Relaxed structures from a DFT study of Co on Si's site paired with one Si vacancy in CoSi (P213)

They can include metastable forms and reference structures, such as a clean host or a free molecule. Learned potentials proposed many of the starting structures, and made any amorphous part.

A periodic cell (Co65Si62, net moment 10.1 μB), relaxed in r2SCAN:
127
Lattice="8.7646 8.7646 0 8.7646 0 8.7646 8.7646 -8.7646 0" pbc="T T T"
Co 9.34 -8.151 0.611
Co 9.404 -3.778 0.649
Co 13.781 -3.761 0.634
Co 5.016 -3.741 0.628
Co 5.034 0.648 0.629
Co 9.405 0.638 0.637
Co 13.779 0.629 0.643
Co 9.411 5.028 0.625
Si 10.275 -5.959 0.684
Si 5.89 -1.5 0.683
Si 10.271 -1.519 0.695
Si 14.648 -1.514 0.694
Si 5.889 2.871 0.665
Si 10.272 2.882 0.682
Si 14.642 2.876 0.687
Si 10.322 7.32 0.709
Co 8.123 -5.953 1.545
Co 12.484 -5.962 1.49
Si 7.262 -3.697 1.507
Si 7.263 0.694 1.501
Si 11.641 0.683 1.51
Si 16.003 0.68 1.514
Co 8.137 2.825 1.545
Si 7.274 5.08 1.493
Si 11.633 5.055 1.5
Si 11.664 -3.719 1.563
Co 3.766 -1.608 1.572
Co 8.128 -1.552 1.556
Co 12.512 -1.561 1.564
Co 16.907 -1.543 1.558
Co 12.508 2.826 1.556
Co 10.286 -5.059 2.79
Co 14.748 -5.007 2.775
Co 5.921 -0.612 2.806
Co 10.312 -0.627 2.822
Co 14.691 -0.649 2.834
Co 19.078 -0.648 2.827
Si 18.262 1.463 2.82
Co 10.313 3.743 2.83
Co 14.705 3.743 2.825
Si 9.444 -2.876 2.871
Si 13.8 -2.918 2.91
Si 4.985 1.523 2.866
Si 9.444 1.51 2.877
Si 13.833 1.503 2.879
Si 9.45 5.885 2.87
Si 13.84 5.88 2.883
Si 12.434 8.123 3.631
Co 12.506 -5.05 3.71
Co 7.204 -2.82 3.744
Co 15.978 -2.823 3.738
Si 8.067 -0.678 3.694
Si 12.464 -0.673 3.704
Si 16.839 -0.684 3.698
Co 7.175 1.561 3.737
Co 11.591 1.554 3.743
Co 15.978 1.553 3.738
Si 8.082 3.697 3.695
Si 12.459 3.697 3.692
Si 16.843 3.685 3.695
Co 11.588 5.95 3.733
Co 11.562 -7.229 3.791
Co 11.559 -2.761 3.758
Co 13.759 -8.132 5.016
Si 14.594 -5.856 5.023
Co 9.397 -3.74 5.005
Co 18.17 -3.742 5.019
Co 9.386 0.643 5.011
Co 13.791 0.644 5.022
Co 18.177 0.624 5.002
Si 19.065 2.909 5.045
Co 13.779 5.015 5.016
Co 13.844 -3.671 5.091
Si 10.262 -1.49 5.081
Si 14.661 -1.494 5.086
Si 19.041 -1.508 5.07
Si 10.261 2.873 5.061
Si 14.66 2.876 5.066
Si 14.639 7.262 5.06
Si 11.67 -3.711 5.84
Co 16.871 -5.936 5.92
Si 16.029 -3.686 5.897
Co 8.124 -1.55 5.935
Co 21.276 -1.558 5.935
Co 16.904 -1.547 5.942
Si 7.241 0.694 5.877
Si 11.641 0.691 5.876
Si 16.034 0.69 5.88
Si 20.399 0.661 5.907
Co 12.51 2.832 5.934
Co 16.913 2.828 5.931
Si 11.64 5.075 5.887
Si 16.027 5.07 5.883
Co 12.517 -5.978 5.982
Co 12.502 -1.53 5.969
Co 14.699 -5.023 7.214
Co 19.086 -5.029 7.19
Co 19.081 -0.651 7.225
Co 10.322 -0.606 7.219
Co 14.719 -0.615 7.226
Co 23.461 -0.639 7.207
Si 9.437 1.512 7.249
Co 14.71 3.749 7.199
Co 19.1 3.76 7.201
Si 18.22 -2.885 7.269
Si 13.844 -2.85 7.271
Si 13.833 1.511 7.262
Si 18.227 1.504 7.25
Si 22.601 1.495 7.272
Si 13.83 5.885 7.258
Si 18.224 5.899 7.257
Co 15.971 -7.199 8.136
Si 16.85 -5.07 8.068
Co 11.592 -2.822 8.134
Co 15.991 -2.832 8.138
Co 20.361 -2.84 8.147
Si 12.434 -0.651 8.147
Si 16.851 -0.687 8.087
Si 21.226 -0.699 8.086
Co 20.35 1.55 8.136
Co 11.593 1.561 8.097
Co 15.983 1.557 8.118
Si 12.458 3.697 8.065
Si 16.853 3.702 8.07
Si 21.225 3.697 8.089
Co 15.972 5.939 8.126
Si 16.83 8.071 8.067

A periodic cell (Co65Si62, net moment 9.9 μB), relaxed in r2SCAN:
127
Lattice="8.7646 8.7646 0 8.7646 0 8.7646 8.7646 -8.7646 0" pbc="T T T"
Co 9.385 -8.145 0.625
Co 9.393 -3.75 0.644
Co 5.022 -3.742 0.638
Co 13.774 -3.728 0.638
Co 4.994 0.588 0.612
Co 9.384 0.648 0.632
Co 13.781 0.632 0.639
Co 9.403 5.01 0.624
Si 10.246 -5.897 0.666
Si 5.895 -1.51 0.693
Si 10.26 -1.514 0.689
Si 14.649 -1.506 0.69
Si 10.285 2.885 0.676
Si 14.651 2.877 0.682
Si 10.26 7.245 0.677
Co 12.473 -5.956 1.523
Co 8.114 -5.942 1.54
Si 7.257 -3.692 1.508
Co 16.881 -1.578 1.546
Si 2.864 0.66 1.491
Si 11.645 0.695 1.505
Si 16.017 0.674 1.502
Si 7.189 0.766 1.482
Si 7.24 5.013 1.462
Si 11.642 5.065 1.5
Si 11.667 -3.731 1.565
Co 3.743 -1.565 1.556
Co 12.509 -1.57 1.566
Co 8.118 -1.535 1.56
Co 8.187 2.808 1.568
Co 12.513 2.829 1.552
Co 10.27 -5.051 2.795
Co 14.738 -5.023 2.795
Co 19.065 -0.654 2.821
Co 5.928 -0.62 2.821
Co 10.326 -0.626 2.808
Co 14.695 -0.643 2.828
Si 5.055 1.556 2.839
Co 14.7 3.745 2.826
Co 10.324 3.756 2.827
Si 9.438 -2.872 2.865
Si 13.813 -2.917 2.901
Si 9.458 1.506 2.887
Si 13.832 1.504 2.878
Si 18.192 1.486 2.861
Si 9.439 5.879 2.876
Si 13.832 5.888 2.873
Co 11.556 -7.246 3.709
Co 12.526 -5.043 3.703
Co 7.204 -2.818 3.738
Co 15.974 -2.833 3.747
Si 8.067 -0.667 3.685
Si 12.469 -0.669 3.704
Si 16.839 -0.694 3.694
Co 15.975 1.544 3.738
Co 7.194 1.589 3.743
Si 8.09 3.706 3.697
Si 12.464 3.696 3.695
Si 16.832 3.69 3.693
Co 11.591 5.933 3.746
Si 12.456 8.075 3.686
Co 11.554 -2.757 3.755
Co 11.597 1.558 3.751
Co 13.768 -8.122 4.997
Si 14.6 -5.862 5.046
Co 9.397 -3.747 4.999
Co 18.175 -3.743 5.032
Co 9.393 0.641 5.015
Co 13.787 0.647 5.029
Co 18.17 0.634 5.013
Si 19.086 2.906 5.032
Co 13.775 5.018 5.014
Co 13.848 -3.673 5.081
Si 10.259 -1.493 5.079
Si 14.667 -1.487 5.078
Si 19.035 -1.508 5.07
Si 10.274 2.879 5.074
Si 14.654 2.871 5.054
Si 14.646 7.267 5.06
Si 11.669 -3.726 5.833
Co 16.89 -5.934 5.936
Si 16.035 -3.689 5.9
Co 8.122 -1.551 5.935
Co 12.516 -1.55 5.942
Co 21.272 -1.552 5.933
Co 16.899 -1.546 5.946
Si 7.247 0.696 5.879
Si 11.652 0.69 5.895
Si 16.027 0.693 5.886
Si 20.399 0.674 5.884
Co 12.521 2.828 5.938
Co 16.9 2.828 5.94
Si 11.647 5.068 5.902
Si 16.031 5.076 5.871
Co 12.511 -5.966 5.988
Co 14.701 -5.023 7.215
Co 19.104 -5.024 7.218
Co 10.316 -0.633 7.207
Co 14.711 -0.608 7.226
Co 19.085 -0.64 7.224
Co 23.463 -0.635 7.201
Si 18.222 1.513 7.247
Co 14.727 3.764 7.154
Co 19.09 3.754 7.198
Si 18.211 5.875 7.246
Si 13.843 -2.865 7.272
Si 18.226 -2.88 7.267
Si 9.446 1.506 7.253
Si 22.606 1.497 7.261
Si 13.863 1.565 7.323
Si 13.826 5.885 7.255
Co 15.975 -7.212 8.126
Si 16.844 -5.066 8.072
Co 11.586 -2.836 8.119
Co 15.986 -2.826 8.134
Si 12.453 -0.699 8.071
Si 16.844 -0.681 8.088
Si 21.23 -0.691 8.08
Co 11.592 1.552 8.141
Co 15.985 1.558 8.125
Co 20.352 1.55 8.127
Si 12.525 3.669 8.101
Si 16.791 3.671 8.119
Si 21.224 3.703 8.086
Co 15.95 5.93 8.122
Si 16.836 8.071 8.072
Co 20.37 -2.827 8.16

A periodic cell (Co65Si62, net moment 10.2 μB), relaxed in r2SCAN:
127
Lattice="8.7646 8.7646 0 8.7646 0 8.7646 8.7646 -8.7646 0" pbc="T T T"
Co 9.387 -8.14 0.626
Co 9.392 -3.76 0.638
Co 13.795 -3.789 0.644
Co 5.025 -3.731 0.637
Co 4.957 0.624 0.609
Co 9.423 0.643 0.625
Co 13.784 0.629 0.642
Co 9.408 5.012 0.623
Si 10.249 -5.904 0.667
Si 10.271 -1.522 0.688
Si 14.651 -1.525 0.691
Si 5.941 -1.434 0.72
Si 5.926 2.801 0.704
Si 10.271 2.879 0.681
Si 14.647 2.88 0.685
Si 10.266 7.256 0.679
Co 12.488 -5.99 1.505
Co 8.114 -5.943 1.544
Si 7.248 -3.705 1.507
Si 2.847 0.665 1.494
Si 11.653 0.685 1.507
Si 16.014 0.676 1.505
Co 8.147 2.842 1.54
Si 7.271 5.084 1.494
Si 11.648 5.07 1.502
Si 11.674 -3.732 1.567
Co 8.14 -1.594 1.581
Co 12.522 -1.572 1.563
Co 16.892 -1.553 1.553
Co 3.759 -1.547 1.552
Co 12.51 2.83 1.551
Co 10.28 -5.057 2.789
Co 14.78 -5.025 2.792
Co 5.918 -0.619 2.837
Co 10.307 -0.621 2.79
Co 14.696 -0.644 2.828
Co 19.072 -0.649 2.829
Si 5.098 1.522 2.847
Si 9.375 1.479 2.846
Co 14.692 3.742 2.831
Co 10.308 3.76 2.815
Si 9.448 -2.886 2.873
Si 13.815 -2.917 2.906
Si 13.826 1.505 2.875
Si 18.194 1.489 2.866
Si 9.444 5.889 2.881
Si 13.831 5.89 2.871
Si 8.037 -0.624 3.635
Co 11.571 -7.247 3.723
Co 12.523 -5.043 3.717
Co 7.197 -2.807 3.733
Si 12.461 -0.671 3.693
Si 16.838 -0.688 3.704
Co 15.971 1.548 3.74
Co 11.564 1.552 3.731
Si 8.095 3.696 3.705
Si 12.453 3.693 3.695
Si 16.834 3.692 3.69
Co 11.59 5.933 3.742
Si 12.457 8.066 3.693
Co 11.554 -2.753 3.752
Co 15.982 -2.82 3.75
Co 7.176 1.583 3.805
Co 13.769 -8.131 5.001
Si 14.588 -5.844 5.042
Co 9.395 -3.745 5.001
Co 18.166 -3.734 5.034
Co 9.381 0.641 5.012
Co 13.782 0.643 5.013
Co 18.177 0.631 5.01
Si 19.092 2.908 5.027
Co 13.784 5.019 5.016
Co 13.846 -3.664 5.088
Si 10.248 -1.49 5.067
Si 14.667 -1.488 5.084
Si 19.033 -1.509 5.079
Si 10.258 2.878 5.055
Si 14.652 2.874 5.061
Si 14.65 7.26 5.069
Si 11.674 -3.725 5.822
Co 16.891 -5.937 5.936
Si 16.031 -3.676 5.909
Co 21.272 -1.562 5.943
Co 8.122 -1.546 5.927
Co 12.51 -1.545 5.939
Si 7.248 0.686 5.899
Si 11.634 0.687 5.872
Si 16.034 0.696 5.878
Si 20.396 0.667 5.885
Co 12.5 2.827 5.922
Co 16.914 2.835 5.921
Si 11.64 5.066 5.891
Si 16.026 5.074 5.878
Co 12.517 -5.993 6.006
Co 16.9 -1.533 5.971
Co 14.699 -5.017 7.218
Co 19.078 -5.023 7.205
Co 10.313 -0.631 7.204
Co 14.712 -0.596 7.226
Co 19.098 -0.633 7.234
Co 23.459 -0.649 7.215
Si 18.218 1.509 7.248
Co 14.714 3.736 7.19
Co 19.11 3.756 7.187
Si 18.22 5.887 7.238
Si 13.845 -2.85 7.279
Si 18.22 -2.868 7.276
Si 9.437 1.503 7.253
Si 13.832 1.518 7.253
Si 22.614 1.491 7.274
Si 13.831 5.874 7.266
Co 15.974 -7.213 8.131
Si 16.835 -5.067 8.075
Co 11.585 -2.829 8.126
Co 15.981 -2.818 8.149
Si 12.452 -0.697 8.065
Si 21.231 -0.705 8.093
Co 11.584 1.555 8.12
Co 15.99 1.568 8.104
Co 20.341 1.55 8.132
Si 12.469 3.689 8.067
Si 16.854 3.692 8.062
Si 21.228 3.707 8.094
Co 15.979 5.932 8.118
Si 16.838 8.071 8.072
Co 20.369 -2.852 8.152
Si 16.816 -0.65 8.153

A periodic cell (Co65Si62, net moment 10.5 μB), relaxed in r2SCAN:
127
Lattice="8.7646 8.7646 0 8.7646 0 8.7646 8.7646 -8.7646 0" pbc="T T T"
Co 9.385 -8.153 0.625
Co 9.388 -3.76 0.644
Co 13.762 -3.816 0.618
Co 5.026 -3.736 0.639
Co 5.016 0.642 0.63
Co 9.404 0.642 0.64
Co 13.763 0.651 0.644
Co 9.393 5.029 0.617
Si 10.242 -5.907 0.666
Si 5.891 -1.498 0.688
Si 10.26 -1.514 0.695
Si 5.902 2.858 0.673
Si 10.264 2.883 0.685
Si 14.648 2.885 0.684
Si 10.287 7.255 0.666
Co 8.099 -5.97 1.537
Co 12.497 -5.965 1.53
Si 7.256 -3.701 1.508
Co 3.747 -1.559 1.545
Si 15.983 0.608 1.47
Si 2.87 0.664 1.482
Si 7.254 0.696 1.506
Si 11.645 0.686 1.512
Si 7.212 5.143 1.461
Si 11.643 5.072 1.499
Si 11.667 -3.733 1.575
Co 12.488 -1.557 1.574
Co 16.954 -1.579 1.575
Co 8.119 -1.545 1.554
Co 8.126 2.834 1.553
Co 12.51 2.827 1.553
Co 10.264 -5.061 2.79
Co 14.746 -4.995 2.791
Si 13.832 -2.874 2.831
Co 5.927 -0.62 2.829
Co 10.314 -0.626 2.821
Co 14.695 -0.638 2.839
Co 19.079 -0.633 2.818
Co 10.325 3.748 2.822
Co 14.695 3.744 2.83
Si 9.433 -2.88 2.864
Si 5.039 1.543 2.899
Si 9.446 1.516 2.876
Si 13.83 1.501 2.874
Si 18.177 1.484 2.864
Si 9.465 5.876 2.885
Si 13.832 5.888 2.877
Co 11.556 -7.259 3.717
Co 12.496 -5.029 3.745
Co 7.207 -2.83 3.738
Co 15.968 -2.8 3.734
Co 11.541 -2.749 3.742
Si 8.063 -0.68 3.696
Si 12.464 -0.666 3.693
Si 16.845 -0.679 3.696
Co 7.197 1.573 3.745
Co 11.588 1.561 3.75
Si 8.091 3.707 3.691
Si 12.464 3.698 3.701
Si 16.835 3.683 3.689
Co 11.598 5.934 3.749
Si 12.464 8.063 3.69
Co 15.96 1.539 3.756
Co 13.752 -8.131 5.016
Si 14.608 -5.859 5.046
Co 9.398 -3.743 5.002
Co 13.865 -3.663 5.036
Co 18.17 -3.742 5.024
Co 9.392 0.639 5.012
Co 13.79 0.644 5.018
Co 18.189 0.628 5.018
Si 19.09 2.908 5.028
Co 13.781 5.023 5.026
Si 10.256 -1.494 5.083
Si 14.671 -1.482 5.086
Si 19.048 -1.509 5.08
Si 10.267 2.878 5.07
Si 14.658 2.886 5.069
Si 14.645 7.253 5.054
Si 11.675 -3.726 5.816
Co 16.884 -5.936 5.933
Si 16.04 -3.684 5.9
Co 8.111 -1.557 5.947
Co 12.514 -1.551 5.936
Co 21.284 -1.565 5.947
Co 16.913 -1.546 5.946
Si 7.253 0.699 5.873
Si 11.638 0.685 5.885
Si 16.04 0.689 5.892
Si 20.405 0.67 5.907
Co 12.514 2.825 5.936
Co 16.914 2.831 5.926
Si 11.652 5.068 5.904
Si 16.023 5.066 5.88
Co 12.517 -5.97 6
Co 14.703 -5.011 7.207
Co 19.075 -5.02 7.207
Co 19.115 -0.651 7.237
Co 10.313 -0.633 7.211
Co 14.71 -0.625 7.219
Co 23.486 -0.623 7.156
Si 18.231 1.501 7.249
Co 14.711 3.759 7.214
Co 19.103 3.753 7.2
Si 18.224 5.891 7.241
Si 13.845 -2.863 7.262
Si 18.227 -2.876 7.273
Si 9.432 1.493 7.253
Si 13.838 1.51 7.26
Si 22.604 1.492 7.269
Si 13.862 5.935 7.324
Co 15.951 -7.222 8.133
Si 16.837 -5.072 8.075
Co 11.598 -2.837 8.111
Co 15.985 -2.822 8.135
Si 12.463 -0.69 8.071
Si 16.856 -0.681 8.083
Si 21.298 -0.732 8.119
Co 11.583 1.544 8.12
Co 15.993 1.552 8.116
Co 20.36 1.572 8.146
Si 12.446 3.684 8.063
Si 16.851 3.695 8.071
Si 21.233 3.71 8.089
Co 15.983 5.93 8.116
Si 16.779 8.044 8.124
Co 20.369 -2.839 8.179

A periodic cell (Co65Si62, net moment 10.1 μB), relaxed in r2SCAN:
127
Lattice="8.7646 8.7646 0 8.7646 0 8.7646 8.7646 -8.7646 0" pbc="T T T"
Co 9.4 -8.151 0.616
Si 10.325 -5.871 0.632
Co 9.397 -3.766 0.617
Co 5.022 -3.738 0.639
Co 13.792 -3.744 0.635
Co 4.99 0.647 0.626
Co 9.395 0.645 0.64
Co 13.787 0.632 0.644
Si 5.84 2.904 0.616
Co 9.411 5.02 0.633
Si 5.883 -1.491 0.689
Si 10.258 -1.498 0.694
Si 14.653 -1.516 0.685
Si 10.272 2.88 0.685
Si 14.655 2.877 0.683
Si 10.274 7.248 0.681
Co 12.515 -5.979 1.545
Co 8.15 -5.933 1.533
Si 11.694 -3.77 1.489
Si 7.256 -3.692 1.505
Si 2.863 0.666 1.492
Si 7.237 0.706 1.503
Si 11.645 0.689 1.505
Si 16.025 0.681 1.501
Co 8.129 2.819 1.547
Si 7.27 5.075 1.492
Si 11.641 5.067 1.508
Co 3.743 -1.565 1.557
Co 12.518 -1.578 1.558
Co 16.896 -1.556 1.55
Co 8.119 -1.544 1.556
Co 12.512 2.83 1.552
Co 10.284 -5.038 2.783
Co 14.75 -5.018 2.772
Co 19.078 -0.657 2.832
Co 5.926 -0.617 2.829
Co 10.324 -0.626 2.817
Co 14.696 -0.644 2.826
Co 10.319 3.744 2.829
Co 14.707 3.744 2.82
Si 9.44 -2.871 2.86
Si 13.809 -2.925 2.902
Si 5.038 1.546 2.912
Si 9.445 1.512 2.878
Si 13.838 1.508 2.871
Si 18.204 1.484 2.852
Si 9.455 5.883 2.884
Si 13.83 5.888 2.882
Co 11.556 -7.251 3.717
Co 12.49 -5.014 3.729
Co 7.201 -2.824 3.743
Co 11.554 -2.779 3.734
Co 15.981 -2.829 3.742
Si 8.064 -0.679 3.695
Si 12.467 -0.679 3.696
Si 16.84 -0.69 3.697
Co 11.594 1.553 3.749
Co 15.981 1.55 3.731
Si 8.088 3.7 3.691
Si 12.462 3.694 3.688
Si 16.84 3.691 3.688
Si 12.46 8.06 3.7
Co 7.195 1.577 3.759
Co 11.597 5.919 3.773
Co 13.765 -8.136 5.023
Si 14.58 -5.853 5.032
Co 18.156 -3.756 5.037
Co 9.409 -3.747 4.994
Co 9.386 0.637 5.009
Co 18.174 0.629 5.009
Co 13.779 0.654 5.01
Si 19.099 2.902 5.038
Co 13.779 4.991 5.024
Co 13.85 -3.672 5.09
Si 10.262 -1.496 5.071
Si 14.664 -1.488 5.081
Si 19.038 -1.519 5.078
Si 10.27 2.874 5.07
Si 14.663 2.872 5.068
Si 14.645 7.251 5.077
Si 11.672 -3.721 5.845
Co 16.892 -5.936 5.93
Si 16.027 -3.68 5.905
Co 8.125 -1.556 5.936
Co 12.503 -1.548 5.931
Co 16.893 -1.537 5.943
Si 7.244 0.688 5.887
Si 11.638 0.689 5.887
Si 16.022 0.701 5.885
Si 20.399 0.676 5.893
Co 12.506 2.82 5.919
Co 16.921 2.824 5.919
Si 16.039 5.07 5.873
Co 12.518 -5.978 6.006
Co 21.275 -1.566 5.951
Si 11.676 5.037 5.962
Co 14.701 -5.018 7.215
Co 19.063 -5.019 7.195
Co 10.312 -0.639 7.206
Co 14.693 -0.597 7.219
Co 19.083 -0.638 7.212
Co 23.46 -0.65 7.209
Si 9.448 1.503 7.248
Co 14.758 3.771 7.186
Co 19.096 3.751 7.2
Si 18.223 5.882 7.246
Si 13.842 -2.854 7.269
Si 18.219 -2.869 7.262
Si 18.223 1.509 7.251
Si 22.608 1.493 7.27
Si 13.8 1.583 7.293
Si 13.78 5.823 7.289
Co 15.976 -7.213 8.126
Si 16.829 -5.068 8.068
Co 11.595 -2.834 8.12
Co 15.976 -2.812 8.139
Si 12.458 -0.695 8.074
Si 16.837 -0.671 8.081
Si 21.23 -0.683 8.081
Co 11.573 1.525 8.111
Co 15.982 1.565 8.122
Co 20.349 1.551 8.139
Si 16.865 3.694 8.071
Si 21.229 3.701 8.092
Co 15.966 5.927 8.122
Si 16.834 8.072 8.072
Co 20.338 -2.793 8.176

A periodic cell (Co65Si62, net moment 9.4 μB), relaxed in r2SCAN:
127
Lattice="8.7646 8.7646 0 8.7646 0 8.7646 8.7646 -8.7646 0" pbc="T T T"
Co 9.4 -8.133 0.636
Co 5.019 -3.752 0.632
Co 9.39 -3.746 0.648
Co 4.963 0.508 0.644
Co 9.392 0.648 0.637
Co 13.783 0.642 0.635
Co 9.391 5.005 0.621
Si 10.252 -5.894 0.702
Co 13.729 -3.676 0.699
Si 5.897 -1.541 0.69
Si 10.257 -1.503 0.693
Si 14.65 -1.497 0.697
Co 5.652 2.797 0.741
Si 10.276 2.88 0.671
Si 14.646 2.876 0.68
Si 10.271 7.256 0.684
Co 8.1 -5.938 1.541
Si 7.253 -3.695 1.509
Si 2.905 0.718 1.54
Si 11.636 0.698 1.502
Si 16.021 0.679 1.504
Si 7.186 0.757 1.473
Si 7.228 5.049 1.455
Si 11.636 5.057 1.495
Si 11.629 -3.687 1.586
Co 3.749 -1.588 1.572
Co 16.89 -1.566 1.55
Co 8.107 -1.539 1.561
Co 12.497 -1.523 1.564
Co 8.158 2.812 1.572
Co 12.508 2.828 1.552
Co 10.23 -5.041 2.788
Co 5.925 -0.601 2.826
Co 10.316 -0.625 2.823
Co 14.698 -0.632 2.831
Co 19.081 -0.647 2.822
Si 4.994 1.617 2.752
Co 10.323 3.748 2.826
Co 14.696 3.741 2.831
Co 14.838 -4.996 2.863
Si 9.431 -2.863 2.875
Si 13.801 -2.901 2.902
Si 9.457 1.501 2.884
Si 13.832 1.506 2.881
Si 18.208 1.503 2.863
Si 9.444 5.88 2.876
Si 13.832 5.876 2.88
Co 12.571 -5.076 3.328
Co 11.589 -7.232 3.718
Co 7.197 -2.814 3.745
Si 8.07 -0.669 3.693
Si 12.467 -0.663 3.703
Si 16.843 -0.69 3.694
Co 15.974 1.547 3.746
Co 7.187 1.571 3.744
Si 8.14 3.693 3.727
Si 12.465 3.693 3.7
Si 16.827 3.694 3.698
Co 11.588 5.929 3.747
Si 12.453 8.069 3.691
Co 11.568 -2.756 3.756
Co 15.976 -2.826 3.757
Co 11.597 1.559 3.754
Co 13.766 -8.111 4.967
Si 14.598 -5.867 5.022
Co 9.396 -3.736 5.003
Co 13.81 -3.72 5.038
Co 18.193 -3.742 5.043
Co 9.401 0.643 5.024
Co 13.786 0.645 5.035
Co 18.178 0.629 5.002
Si 19.079 2.912 5.005
Co 13.777 5.021 5.019
Si 10.26 -1.493 5.081
Si 14.66 -1.496 5.072
Si 19.042 -1.507 5.071
Si 10.284 2.874 5.088
Si 14.656 2.87 5.067
Si 14.649 7.269 5.068
Si 11.658 -3.726 5.822
Co 12.523 -5.952 5.943
Co 16.901 -5.942 5.941
Si 16.034 -3.701 5.888
Co 12.514 -1.559 5.936
Co 16.904 -1.561 5.938
Co 8.125 -1.546 5.938
Co 21.278 -1.549 5.938
Si 7.253 0.696 5.883
Si 11.655 0.688 5.903
Si 16.037 0.686 5.889
Si 20.398 0.684 5.881
Co 12.517 2.819 5.948
Co 16.916 2.835 5.919
Si 11.655 5.067 5.91
Si 16.032 5.075 5.881
Co 14.694 -5.022 7.193
Co 19.118 -5.031 7.236
Co 10.321 -0.624 7.215
Co 14.704 -0.637 7.208
Co 19.089 -0.645 7.219
Co 23.464 -0.625 7.203
Si 18.223 1.506 7.238
Co 14.708 3.769 7.157
Co 19.09 3.752 7.185
Si 18.21 5.88 7.249
Si 13.834 -2.876 7.262
Si 18.23 -2.882 7.272
Si 9.463 1.511 7.266
Si 13.858 1.541 7.339
Si 22.6 1.504 7.256
Si 13.825 5.896 7.271
Co 15.974 -7.209 8.126
Si 16.848 -5.071 8.075
Co 11.58 -2.838 8.119
Co 15.986 -2.838 8.123
Si 12.447 -0.707 8.061
Si 16.844 -0.685 8.079
Si 21.226 -0.682 8.082
Co 16.021 1.523 8.087
Co 20.354 1.559 8.115
Si 12.539 3.691 8.11
Si 16.789 3.673 8.096
Si 21.22 3.701 8.072
Co 15.962 5.946 8.121
Si 16.841 8.081 8.08
Co 20.368 -2.831 8.166
Co 11.618 1.596 8.193

A periodic cell (Co65Si62, net moment 10.2 μB), relaxed in r2SCAN:
127
Lattice="8.7646 8.7646 0 8.7646 0 8.7646 8.7646 -8.7646 0" pbc="T T T"
Co 9.388 -8.145 0.629
Co 13.773 -3.773 0.643
Co 5.027 -3.742 0.632
Co 5.01 0.639 0.628
Co 9.392 0.647 0.621
Co 13.784 0.626 0.642
Co 9.402 4.993 0.634
Si 10.249 -5.897 0.663
Co 9.401 -3.745 0.652
Si 5.89 -1.497 0.685
Si 10.271 -1.507 0.698
Si 14.649 -1.532 0.699
Si 5.894 2.868 0.674
Si 10.279 2.874 0.682
Si 14.652 2.879 0.69
Si 10.267 7.24 0.688
Co 12.49 -5.961 1.517
Co 8.118 -5.942 1.545
Si 7.256 -3.692 1.507
Si 2.866 0.663 1.488
Si 7.25 0.699 1.506
Si 11.633 0.693 1.506
Si 16.019 0.681 1.506
Co 8.133 2.817 1.527
Si 11.652 5.071 1.492
Si 11.667 -3.724 1.572
Co 3.748 -1.562 1.551
Co 12.508 -1.556 1.566
Co 16.893 -1.56 1.568
Co 8.117 -1.543 1.554
Co 12.516 2.819 1.552
Si 7.299 5.042 1.568
Co 10.271 -5.052 2.79
Co 14.72 -5.029 2.784
Co 19.074 -0.652 2.819
Co 5.926 -0.616 2.834
Co 10.3 -0.598 2.823
Co 14.7 -0.638 2.817
Co 14.7 3.747 2.83
Co 10.371 3.769 2.807
Si 9.439 -2.866 2.869
Si 13.81 -2.913 2.903
Si 13.834 1.508 2.879
Si 18.199 1.487 2.863
Si 5.044 1.551 2.894
Si 9.414 1.582 2.909
Si 9.399 5.823 2.906
Si 13.832 5.886 2.878
Co 11.573 -7.246 3.723
Co 12.494 -5.011 3.742
Co 7.206 -2.826 3.743
Si 8.069 -0.686 3.696
Si 12.455 -0.663 3.696
Si 16.85 -0.671 3.697
Co 7.187 1.54 3.742
Co 11.588 1.566 3.747
Co 15.974 1.552 3.745
Si 12.473 3.693 3.702
Si 16.837 3.695 3.694
Si 12.451 8.06 3.69
Co 11.549 -2.754 3.751
Co 15.963 -2.764 3.76
Co 11.579 5.922 3.75
Co 13.772 -8.144 4.999
Si 14.697 -5.834 5.016
Co 9.4 -3.741 5.002
Co 18.174 -3.739 5.025
Co 13.784 0.645 5.02
Co 18.185 0.639 5.016
Co 9.369 0.651 5.013
Si 10.205 2.908 5.012
Si 19.087 2.908 5.028
Co 13.788 5.021 5.024
Co 13.869 -3.687 5.071
Si 10.256 -1.487 5.076
Si 14.659 -1.481 5.086
Si 19.039 -1.507 5.065
Si 14.655 2.877 5.069
Si 14.653 7.252 5.073
Si 11.673 -3.713 5.834
Si 16.07 -3.733 5.84
Co 8.122 -1.56 5.943
Co 16.912 -1.557 5.933
Co 21.275 -1.564 5.94
Co 12.509 -1.545 5.939
Si 7.245 0.689 5.889
Si 11.629 0.698 5.882
Si 16.037 0.693 5.884
Si 20.407 0.673 5.892
Co 12.503 2.826 5.929
Co 16.915 2.834 5.921
Si 11.642 5.061 5.892
Si 16.026 5.066 5.889
Co 12.559 -5.969 5.967
Co 16.904 -5.954 5.985
Co 14.714 -5.019 7.207
Co 19.066 -5.017 7.191
Co 23.466 -0.652 7.218
Co 10.317 -0.637 7.209
Co 14.713 -0.62 7.216
Co 19.086 -0.644 7.22
Si 18.231 1.513 7.243
Co 14.705 3.739 7.204
Co 19.108 3.751 7.186
Si 13.852 -2.861 7.261
Si 18.218 -2.876 7.269
Si 9.449 1.495 7.261
Si 13.83 1.511 7.256
Si 22.612 1.487 7.264
Si 13.835 5.879 7.27
Si 18.222 5.882 7.251
Co 15.964 -7.206 8.131
Si 16.842 -5.058 8.089
Co 11.592 -2.832 8.118
Co 15.981 -2.828 8.131
Si 12.461 -0.689 8.074
Si 16.849 -0.689 8.079
Si 21.227 -0.7 8.088
Co 11.584 1.551 8.121
Co 15.989 1.557 8.123
Co 20.363 1.553 8.121
Si 12.453 3.694 8.063
Si 16.854 3.696 8.058
Si 21.232 3.7 8.081
Co 15.98 5.92 8.149
Si 16.838 8.063 8.082
Co 20.359 -2.843 8.15
